Relaxed structures: Fm-3m Pt(100) on F-43m GaSb(100)

5 cells of Pt(100) on 2 of GaSb(100), with [031] along [001]; the film is strained by −1.8% and −1.8% in the plane and +2.8% along its normal. The learned potential PET-MAD placed the film on the substrate, for up to three pairs of terminations. DFT then relaxed up to 6 Å on each side of the interface, with the rest of the substrate held and the rest of the film rigid, and the same atoms of each slab alone.

The interface (Ga16Pt30Sb16), relaxed in r2SCAN+rVV10:
62
Lattice="4.3202 4.3202 0 -4.3202 4.3202 0 0 0 50.4" pbc="T T F"
Sb 2.071 4.321 7.451
Ga 2.164 2.728 9.436
Ga 2.168 5.904 9.439
Sb 0.003 2.159 10.86
Sb 0.004 6.491 10.856
Ga -4.298 4.324 12.411
Ga -0.023 4.326 12.4
Sb -2.16 4.32 13.94
Sb 2.16 4.32 13.94
Ga -2.16 2.16 15.467
Ga 2.16 2.16 15.467
Sb 0 2.16 16.995
Sb 0 6.48 16.995
Ga 0 0 18.522
Ga 0 4.32 18.522
Sb -2.16 4.32 20.05
Sb 2.16 4.32 20.05
Ga -2.16 2.16 21.577
Ga 2.16 2.16 21.577
Sb 0 2.16 23.105
Sb 0 6.48 23.105
Ga 0 0 24.632
Ga 0 4.32 24.632
Sb -2.16 4.32 26.159
Sb 2.16 4.32 26.159
Ga -2.187 2.191 27.719
Ga -2.096 6.462 27.655
Sb 0.053 2.015 29.19
Sb -0.019 6.28 29.261
Ga 3.865 4.129 30.741
Sb -1.865 4.446 31.158
Ga 0.873 3.461 31.29
Pt 2.547 4.445 32.772
Pt -0.947 2.647 32.94
Pt -0.035 5.298 32.906
Pt 0.748 7.831 32.929
Pt 1.66 1.821 33.003
Pt 1.644 6.107 34.942
Pt -0.108 0.938 34.965
Pt 0.81 3.529 34.981
Pt -1.802 4.388 35.01
Pt -0.922 6.99 34.979
Pt 1.65 1.795 36.981
Pt -0.943 2.657 36.981
Pt 2.515 4.39 36.974
Pt -0.071 5.253 36.986
Pt 0.786 7.843 36.979
Pt -0.077 0.932 38.977
Pt 0.787 3.524 38.977
Pt -1.805 4.388 38.977
Pt 1.651 6.116 38.977
Pt -0.941 6.98 38.977
Pt 1.65 1.796 40.992
Pt -0.942 2.66 40.992
Pt 2.514 4.388 40.992
Pt -0.078 5.252 40.992
Pt 0.786 7.844 40.992
Pt -0.077 0.933 42.957
Pt 0.787 3.525 42.957
Pt -1.805 4.389 42.957
Pt 1.651 6.117 42.957
Pt -0.941 6.981 42.957

The strained slab of Fm-3m Pt(100) alone (Pt30), relaxed in r2SCAN+rVV10:
30
Lattice="4.3202 4.3202 0 -4.3202 4.3202 0 0 0 23.04" pbc="T T F"
Pt 1.646 1.787 6.552
Pt -0.946 2.651 6.551
Pt 2.511 4.38 6.552
Pt -0.082 5.243 6.552
Pt 0.783 7.836 6.552
Pt -0.08 0.923 8.511
Pt 0.784 3.515 8.511
Pt -1.809 4.379 8.511
Pt 1.648 6.107 8.511
Pt -0.945 6.971 8.511
Pt 1.65 1.786 10.512
Pt -0.942 2.65 10.512
Pt 2.514 4.378 10.512
Pt -0.078 5.242 10.512
Pt 0.786 7.834 10.512
Pt -0.076 0.921 12.523
Pt 0.788 3.514 12.523
Pt -1.804 4.378 12.523
Pt 1.652 6.106 12.523
Pt -0.94 6.97 12.523
Pt 1.652 1.785 14.537
Pt -0.94 2.649 14.537
Pt 2.516 4.377 14.537
Pt -0.076 5.241 14.537
Pt 0.788 7.834 14.537
Pt -0.076 0.922 16.503
Pt 0.789 3.515 16.503
Pt -1.804 4.379 16.503
Pt 1.653 6.107 16.503
Pt -0.94 6.971 16.503

The interface (Ga16Pt30Sb16), relaxed in r2SCAN+rVV10:
62
Lattice="4.3202 4.3202 0 -4.3202 4.3202 0 0 0 48" pbc="T T F"
Ga -4.312 4.32 7.091
Sb -1.821 4.32 7.207
Sb 1.836 4.323 7.211
Ga -2.161 2.16 8.816
Ga 2.159 2.159 8.813
Sb 0 2.151 10.388
Sb -0.001 6.491 10.387
Ga 0 0 11.906
Ga 0 4.32 11.906
Sb -2.16 4.32 13.434
Sb 2.16 4.32 13.434
Ga -2.16 2.16 14.961
Ga 2.16 2.16 14.961
Sb 0 2.16 16.489
Sb 0 6.48 16.489
Ga 0 0 18.016
Ga 0 4.32 18.016
Sb -2.16 4.32 19.544
Sb 2.16 4.32 19.544
Ga -2.16 2.16 21.071
Ga 2.16 2.16 21.071
Sb 0 2.16 22.598
Sb 0 6.48 22.598
Ga 0 0 24.126
Ga 0 4.32 24.126
Sb -2.174 4.335 25.563
Sb 2.171 4.271 25.757
Ga -2.212 2.24 27.164
Ga -1.953 6.343 27.281
Sb 0.025 2.424 28.598
Sb 0.444 7.971 29.08
Ga -0.667 5.332 29.233
Pt -0.554 1.106 30.811
Pt 0.387 3.689 30.809
Pt 1.24 6.223 30.869
Pt -1.408 7.139 30.886
Pt -2.254 4.528 30.961
Pt 1.209 1.971 32.926
Pt -1.385 2.777 32.936
Pt 2.066 4.544 32.903
Pt -0.526 5.376 32.945
Pt 0.33 7.998 32.956
Pt -0.528 1.076 34.938
Pt 0.34 3.668 34.938
Pt -2.256 4.53 34.937
Pt 1.201 6.257 34.945
Pt -1.392 7.124 34.942
Pt 1.2 1.94 36.938
Pt -1.393 2.804 36.938
Pt 2.064 4.532 36.938
Pt -0.528 5.396 36.938
Pt 0.336 7.988 36.938
Pt -0.529 1.076 38.953
Pt 0.335 3.668 38.953
Pt -2.257 4.532 38.953
Pt 1.199 6.26 38.953
Pt -1.393 7.124 38.953
Pt 1.2 1.941 40.918
Pt -1.392 2.805 40.918
Pt 2.064 4.533 40.918
Pt -0.528 5.397 40.918
Pt 0.336 7.989 40.918
